Relaxed point defects in MgHgSeS (R3m)

Each is one defect in a periodic cell, named by the atoms that it adds and removes. Nearby atoms may have rearranged, and its site needn't be the most stable one. Unless it was free, the lattice is the bulk crystal's, which may come from another functional.

One interstitial O atom (Hg24Mg24OS24Se24), relaxed in r2SCAN+rVV10:
97
Lattice="12.5169 7.2266 0 12.5169 -7.2266 0 -4.1723 4.8178 -13.6141" pbc="T T T"
Mg 6.272 1.198 -13.563
Mg 8.333 4.811 -13.609
Mg 4.165 4.866 -13.535
S 4.168 0.008 -12.992
S 8.358 -0.004 -12.968
S 12.523 0.008 -12.991
S -2.088 3.617 -13.026
S 2.079 3.62 -12.992
S 6.248 3.618 -12.989
S 10.424 3.612 -12.997
S 14.589 3.624 -13.007
S 18.768 3.636 -13.026
S 8.335 7.221 -13.022
S 12.512 7.24 -12.997
S 4.174 7.272 -12.944
Hg -2.066 3.594 -10.485
Hg 14.611 3.611 -10.461
Hg 18.784 3.65 -10.485
Hg 8.352 7.228 -10.474
Hg 4.184 0.004 -10.432
Hg 8.356 0.021 -10.417
Hg 12.515 0.009 -10.443
Hg 2.076 3.628 -10.444
Hg 6.258 3.625 -10.436
Hg 10.447 3.626 -10.446
Hg 12.531 7.227 -10.447
Hg 4.177 7.273 -10.391
Se 6.283 -1.198 -9.374
Se 10.431 -1.23 -9.39
Se -0.002 2.413 -9.378
Se 4.16 2.417 -9.392
Se 8.354 2.427 -9.372
Se 12.523 2.419 -9.376
Se 16.703 2.458 -9.366
Se 2.086 6.035 -9.375
Se 6.268 6.028 -9.383
Se 10.43 6.038 -9.379
Se 14.606 6.025 -9.385
Se 8.343 9.651 -9.437
Mg 10.636 -1.071 -6.864
Mg 20.661 2.415 -6.877
Mg 6.298 -1.418 -6.806
Mg 14.643 -1.204 -6.808
Mg -0.046 2.421 -6.81
Mg 4.136 2.385 -6.825
Mg 8.306 2.371 -6.805
Mg 16.637 2.408 -6.795
Mg 12.524 2.493 -6.805
Mg 6.239 5.961 -6.814
Mg 14.576 6.049 -6.813
Mg 10.374 6.074 -6.809
O 7.609 -2.964 -6.541
S 6.204 1.133 -6.278
S 12.577 -2.408 -6.176
S 18.671 1.122 -6.193
S 2.039 1.219 -6.181
S 14.56 1.204 -6.182
S 10.46 1.292 -6.165
S 4.167 4.781 -6.165
S 8.333 4.793 -6.18
S 16.624 4.81 -6.176
S 12.478 4.892 -6.177
S 10.315 8.524 -6.225
S 8.543 -1.798 -5.748
Hg 6.223 1.197 -3.783
Hg 18.802 1.238 -3.662
Hg 22.907 1.164 -3.696
Hg 12.549 -2.399 -3.63
Hg 16.738 -2.367 -3.61
Hg 2.097 1.228 -3.628
Hg 14.598 1.211 -3.637
Hg 10.451 1.255 -3.614
Hg 8.33 4.798 -3.628
Hg 12.557 4.862 -3.624
Hg 16.702 4.858 -3.638
Hg 8.494 -2.284 -3.163
Se 14.636 -3.592 -2.566
Se 4.187 0.031 -2.574
Se 12.511 0.008 -2.565
Se 16.703 0.042 -2.57
Se 20.846 -0.007 -2.574
Se 6.263 3.569 -2.578
Se 14.619 3.627 -2.577
Se 18.804 3.642 -2.593
Se 10.455 3.671 -2.564
Se 12.502 7.28 -2.579
Se 10.547 -3.696 -2.502
Se 8.313 0.214 -2.467
Mg 12.513 -7.214 -0.013
Mg 6.255 -3.608 -0.014
Mg 14.603 -3.615 -0.002
Mg 18.778 -3.605 -0.007
Mg 4.178 0.012 -0.003
Mg 16.673 0.012 -0.001
Mg 20.849 0.016 -0.003
Mg 10.427 3.63 -0.003
Mg 14.594 3.612 -0.011

One interstitial N atom (Hg12Mg12NS12Se12, charge -3), relaxed in r2SCAN+rVV10:
49
Lattice="-8.3446 2.4089 -6.807 -2.0862 -8.4311 -6.807 -10.4308 1.2044 6.807" pbc="T T T"
Hg -10.323 -3.57 -10.328
Se -12.58 -4.703 -9.391
Se -8.373 -4.827 -9.126
Mg -10.665 -1.157 -6.944
Mg -16.703 -4.925 -6.79
Mg -20.765 -4.789 -6.773
Mg -12.369 -4.735 -6.795
Mg -4.458 -4.584 -6.679
Mg -6.144 -1.757 -6.633
Mg -14.813 -1.327 -6.632
S -6.254 -6.538 -6.4
Mg -7.75 -4.523 -6.424
S -10.368 1.201 -6.323
S -8.676 -2.208 -6.19
S -14.463 -5.894 -6.139
S -10.264 -5.908 -6.13
S -16.882 -2.521 -6.052
S -12.636 -2.378 -6.093
N -6.024 -3.647 -5.727
Hg -4.677 -2.672 -4.237
Hg -6.188 -5.773 -3.982
Hg -10.272 1.403 -3.8
Hg -8.34 -2.327 -3.687
Hg -10.344 -5.994 -3.589
Hg -6.129 1.299 -3.56
Hg -14.708 -6.149 -3.545
Hg -16.767 -2.428 -3.5
Hg -12.616 -2.407 -3.455
Hg -14.666 1.204 -3.385
Se -4.237 -0.389 -2.785
Se -12.332 0.119 -2.767
Se -2.432 -3.491 -2.735
Se -8.227 -7.179 -2.556
Se -14.686 -3.715 -2.515
Se -10.468 -3.568 -2.504
Se -16.804 -0.016 -2.452
Se -8.333 0.084 -2.529
Se -6.527 -3.704 -2.326
Mg -4.249 -0.382 -0.176
Mg -12.097 0.225 -0.175
Mg -10.538 -3.564 0.068
S -14.065 -0.955 0.08
Mg -8.184 0.106 0.059
S -12.599 -4.782 0.699
S -10.23 -1.148 0.704
S -16.667 2.289 0.68
S -6.311 -1.348 0.762
Hg -10.585 -1.239 3.302
Se -10.388 1.233 4.262

One interstitial N atom (Hg12Mg12NS12Se12, charge -1), loosely relaxed in r2SCAN+rVV10:
49
Lattice="-8.3446 2.4089 -6.807 -2.0862 -8.4311 -6.807 -10.4308 1.2044 6.807" pbc="T T T"
Mg -10.396 -6.015 -13.565
Hg -10.441 -3.514 -10.384
Se -12.525 -4.817 -9.349
Se -8.423 -4.835 -9.342
Mg -16.723 -4.92 -6.765
Mg -12.488 -4.761 -6.773
Mg -8.374 -4.846 -6.761
Mg -14.708 -1.269 -6.753
Mg -10.52 -1.202 -6.843
Mg -4.35 -4.689 -6.66
Mg -6.234 -1.44 -6.694
S -6.352 -6.141 -6.15
S -16.802 -2.485 -6.16
S -8.498 -2.441 -6.175
S -10.407 1.202 -6.22
S -10.451 -6.045 -6.133
S -14.542 -5.937 -6.109
S -12.581 -2.387 -6.126
N -4.97 -2.874 -5.945
Hg -4.476 -2.368 -3.917
Hg -10.296 1.255 -3.692
Hg -10.399 -6.031 -3.564
Hg -6.278 -6.023 -3.598
Hg -16.74 -2.438 -3.625
Hg -8.436 -2.43 -3.63
Hg -6.182 1.201 -3.579
Hg -14.574 -6.056 -3.53
Hg -12.671 -2.425 -3.53
Hg -14.663 1.098 -3.505
Se -12.397 0.051 -2.667
Se -2.332 -3.512 -2.614
Se -4.167 -0.137 -2.569
Se -8.356 -7.301 -2.528
Se -14.726 -3.686 -2.498
Se -6.407 -3.662 -2.49
Se -10.537 -3.618 -2.539
Se -16.802 -0.063 -2.516
Se -8.312 -0.029 -2.538
S -14.21 -0.984 -0.326
Mg -10.529 -3.611 0.033
Mg -4.203 -0.089 0.019
Mg -8.269 -0.023 0.042
Mg -12.173 0.177 -0.049
S -12.623 -4.79 0.663
S -6.259 -1.283 0.698
S -10.309 -1.222 0.698
S -16.704 2.283 0.669
Hg -10.533 -1.289 3.283
Se -10.4 1.161 4.287

One interstitial N atom (Hg12Mg12NS12Se12, charge +1, atomic moments summing to 1.3 μB), loosely relaxed in r2SCAN+rVV10:
49
Lattice="-8.3446 2.4089 -6.807 -2.0862 -8.4311 -6.807 -10.4308 1.2044 6.807" pbc="T T T"
Hg -10.443 -3.972 -10.568
Se -12.588 -4.652 -9.32
Se -8.312 -4.726 -9.35
N -10.312 -1.084 -8.451
Mg -16.701 -4.768 -6.816
Mg -4.21 -4.8 -6.812
Mg -8.378 -4.748 -6.764
Mg -6.317 -1.141 -6.808
Mg -8.358 2.397 -6.801
Mg -12.504 -4.735 -6.74
Mg -14.563 -1.168 -6.746
Mg -10.401 -1.149 -6.464
S -14.607 -5.959 -6.216
S -10.443 -5.977 -6.173
S -6.291 -6.005 -6.239
S -16.679 -2.362 -6.211
S -12.517 -2.365 -6.066
S -8.299 -2.389 -6.04
S -10.427 1.293 -6.043
Hg -4.508 -2.19 -3.784
Hg -6.375 -6.05 -3.741
Hg -14.619 -5.931 -3.704
Hg -16.649 -2.351 -3.694
Hg -10.447 -5.939 -3.627
Hg -14.638 1.223 -3.63
Hg -6.191 1.287 -3.604
Hg -12.507 -2.357 -3.513
Hg -8.23 -2.381 -3.469
Hg -10.422 1.34 -3.473
Se -2.07 -3.57 -3.336
Se -8.4 -7.207 -2.578
Se -14.636 -3.579 -2.564
Se -10.403 -3.566 -2.554
Se -16.759 0.023 -2.576
Se -12.542 0.08 -2.567
Se -8.304 0.08 -2.592
Se -6.176 -3.696 -2.518
Se -4.124 0.03 -2.547
Mg -10.421 -3.589 -0.003
Mg -4.165 -0.01 0.043
Mg -12.538 0.077 -0.019
Mg -8.305 0.071 -0.049
S -14.634 -1.157 0.533
S -10.417 -1.139 0.495
S -12.528 -4.799 0.554
S -6.27 -1.17 0.629
S -16.682 2.459 0.643
Hg -10.088 -0.894 2.958
Se -10.486 1.282 4.24

One interstitial N atom (Hg12Mg12NS12Se12, charge +3), loosely relaxed in r2SCAN+rVV10:
49
Lattice="-8.3446 2.4089 -6.807 -2.0862 -8.4311 -6.807 -10.4308 1.2044 6.807" pbc="T T T"
Mg -10.397 -6.003 -13.54
Hg -10.079 -3.603 -10.519
Se -8.094 -4.669 -9.256
Se -12.194 -4.752 -9.194
Mg -10.458 -1.14 -6.812
Mg -8.391 -4.844 -6.711
Mg -16.636 -4.723 -6.727
Mg -12.547 -4.807 -6.621
S -6.224 -6.04 -6.236
S -12.479 -2.378 -6.151
S -8.338 -2.369 -6.229
S -14.621 -6.028 -6.142
S -10.442 -6.028 -6.087
S -10.385 1.228 -6.08
S -16.616 -2.364 -6.029
Hg -5.638 -6.579 -3.954
Hg -8.506 -1.585 -3.954
Hg -3.927 -2.273 -3.727
Hg -6.075 1.509 -3.707
Hg -14.663 -6.07 -3.614
Hg -10.593 -6.109 -3.561
Hg -12.469 -2.271 -3.647
Hg -14.453 1.186 -3.642
Hg -16.349 -2.203 -3.472
Hg -10.297 1.284 -3.531
Se -7.619 -4.393 -3.037
Se -8.168 -6.979 -2.562
Se -14.388 -3.664 -2.55
Se -2.145 -3.67 -2.552
Se -10.13 -3.577 -2.56
Se -4.26 -0.029 -2.554
Se -12.398 0.068 -2.495
Se -16.621 0.224 -2.546
Se -8.13 0.248 -2.381
N -6.473 -3.731 -2.057
Mg -14.52 -3.613 0.006
Mg -6.233 -3.596 -0.017
Mg -4.127 -0.06 -0.009
Mg -16.645 0.073 0.01
Mg -10.324 -3.612 0.08
Mg -12.514 0.004 0.073
Mg -8.349 -0.031 0.192
S -12.442 -4.8 0.628
S -14.631 -1.222 0.622
S -16.637 2.466 0.631
S -10.446 -1.213 0.665
S -6.211 -1.185 0.661
Hg -10.496 -1.225 3.191
Se -10.503 1.167 4.321

One interstitial N atom (Hg12Mg12NS12Se12, charge -2, atomic moments summing to 0.7 μB), loosely relaxed in r2SCAN+rVV10:
49
Lattice="-8.3446 2.4089 -6.807 -2.0862 -8.4311 -6.807 -10.4308 1.2044 6.807" pbc="T T T"
Hg -10.339 -3.558 -10.308
Se -12.485 -4.833 -9.337
Se -8.349 -4.816 -9.153
Mg -10.66 -1.156 -6.936
Mg -20.791 -4.779 -6.766
Mg -12.379 -4.776 -6.752
Mg -16.702 -4.931 -6.745
Mg -4.392 -4.656 -6.672
Mg -6.222 -1.483 -6.674
Mg -14.779 -1.312 -6.738
Mg -7.634 -4.406 -6.575
S -10.4 1.22 -6.325
S -6.234 -6.397 -6.16
S -10.266 -5.93 -6.166
S -14.486 -5.911 -6.105
S -16.843 -2.503 -6.114
S -12.636 -2.39 -6.12
S -8.651 -2.2 -6.145
N -5.827 -3.369 -5.911
Hg -4.563 -2.613 -4.24
Hg -10.326 1.276 -3.811
Hg -10.381 -5.999 -3.674
Hg -6.256 -6.071 -3.636
Hg -16.749 -2.441 -3.572
Hg -8.404 -2.365 -3.611
Hg -14.678 -6.123 -3.503
Hg -12.617 -2.423 -3.514
Hg -14.653 1.12 -3.501
Hg -6.163 1.262 -3.507
Se -2.419 -3.488 -2.735
Se -4.222 -0.348 -2.741
Se -12.365 0.075 -2.706
Se -8.374 -7.286 -2.509
Se -14.693 -3.705 -2.508
Se -6.45 -3.718 -2.46
Se -10.504 -3.616 -2.506
Se -16.813 -0.031 -2.507
Se -8.345 0.052 -2.522
S -14.165 -0.957 -0.058
Mg -4.245 -0.235 -0.131
Mg -12.141 0.209 -0.089
Mg -10.534 -3.578 0.065
Mg -8.234 0.091 0.061
S -12.6 -4.778 0.716
S -6.297 -1.326 0.693
S -10.27 -1.169 0.704
S -16.691 2.314 0.713
Hg -10.566 -1.229 3.306
Se -10.385 1.229 4.274

One interstitial N atom (Hg12Mg12NS12Se12, atomic moments summing to 0.6 μB), loosely relaxed in r2SCAN+rVV10:
49
Lattice="-8.3446 2.4089 -6.807 -2.0862 -8.4311 -6.807 -10.4308 1.2044 6.807" pbc="T T T"
Hg -10.451 -3.718 -10.401
Se -8.252 -4.832 -9.417
Se -12.487 -4.954 -9.287
Mg -16.742 -4.763 -6.892
Mg -7.742 -4.658 -6.906
Mg -10.454 -1.378 -6.807
Mg -8.385 2.349 -6.834
Mg -12.543 -4.983 -6.659
S -10.067 -5.046 -6.315
S -14.738 -6.038 -6.218
S -16.679 -2.369 -6.248
S -12.63 -2.444 -6.217
S -8.212 -2.312 -6.191
S -10.447 1.083 -6.226
S -5.994 -6.097 -6.083
N -11.052 -6.371 -5.986
Hg -14.729 -5.927 -3.687
Hg -16.655 -2.378 -3.717
Hg -12.493 -2.407 -3.692
Hg -10.411 1.148 -3.711
Hg -8.359 -2.421 -3.634
Hg -4.105 -2.372 -3.625
Hg -14.528 1.214 -3.648
Hg -6.35 1.153 -3.608
Hg -10.625 -6.223 -3.54
Hg -6.114 -5.98 -3.475
Se -8.357 -7.177 -2.678
Se -10.451 -3.711 -2.67
Se -2.11 -3.715 -2.576
Se -14.595 -3.585 -2.562
Se -6.243 -3.548 -2.573
Se -16.652 0.015 -2.594
Se -12.508 -0.029 -2.579
Se -4.218 0.013 -2.557
Se -8.399 -0.015 -2.473
Mg -10.421 -3.622 -0.084
Mg -14.436 -3.646 0.008
Mg -6.281 -3.518 -0.001
Mg -12.546 -0.009 -0.004
Mg -4.154 -0.034 0.014
Mg -16.602 0.091 -0.019
Mg -8.476 0.158 0.156
S -12.422 -4.896 0.641
S -14.593 -1.235 0.624
S -10.486 -1.242 0.604
S -6.317 -1.095 0.616
S -16.697 2.461 0.631
Hg -10.444 -1.342 3.142
Se -10.653 1.093 4.203

One interstitial N atom (Hg12Mg12NS12Se12, charge +2, atomic moments summing to 0.7 μB), loosely relaxed in r2SCAN+rVV10:
49
Lattice="-8.3446 2.4089 -6.807 -2.0862 -8.4311 -6.807 -10.4308 1.2044 6.807" pbc="T T T"
Mg -10.532 -5.932 -13.345
Hg -10.43 -3.627 -10.259
Se -8.305 -4.777 -9.386
Se -12.6 -4.624 -9.254
Mg -8.37 -4.679 -6.839
Mg -6.392 -1.072 -6.779
Mg -10.358 -0.828 -6.793
Mg -16.651 -4.771 -6.716
Mg -12.539 -4.674 -6.685
S -12.428 -2.215 -6.284
S -10.445 -5.96 -6.237
S -6.313 -5.916 -6.206
S -16.661 -2.36 -6.171
S -8.443 -2.293 -6.19
S -14.566 -5.978 -6.046
S -10.529 1.43 -5.852
Hg -10.033 -5.936 -3.796
Hg -12.513 -2.258 -3.777
Hg -4.615 -2.289 -3.756
Hg -6.354 -6.057 -3.7
Hg -14.513 1.112 -3.685
Hg -6.263 1.262 -3.685
Hg -16.514 -2.625 -3.641
Hg -8.537 -2.445 -3.629
Hg -14.644 -6.19 -3.482
Se -2.034 -3.287 -3.34
Hg -10.432 1.352 -3.279
Se -8.308 -0.013 -2.666
Se -14.419 -3.734 -2.575
Se -10.612 -3.727 -2.606
Se -6.421 -3.659 -2.57
Se -8.376 -7.356 -2.506
Se -16.597 -0.148 -2.539
Se -12.525 -0.01 -2.462
Se -4.288 -0.025 -2.492
N -1.488 -2.388 -1.838
Mg -8.273 0.09 -0.143
Mg -10.435 -3.661 -0.045
Mg -14.629 -3.549 0.002
Mg -6.249 -3.541 -0.004
Mg -12.595 0.072 0.107
Mg -4.205 0.092 0.098
S -10.393 -1.148 0.315
S -14.726 -1.114 0.547
S -6.285 -1.146 0.627
S -16.709 2.53 0.607
S -12.544 -4.707 0.731
Hg -9.716 -1.527 2.585
Se -10.909 0.33 4.574
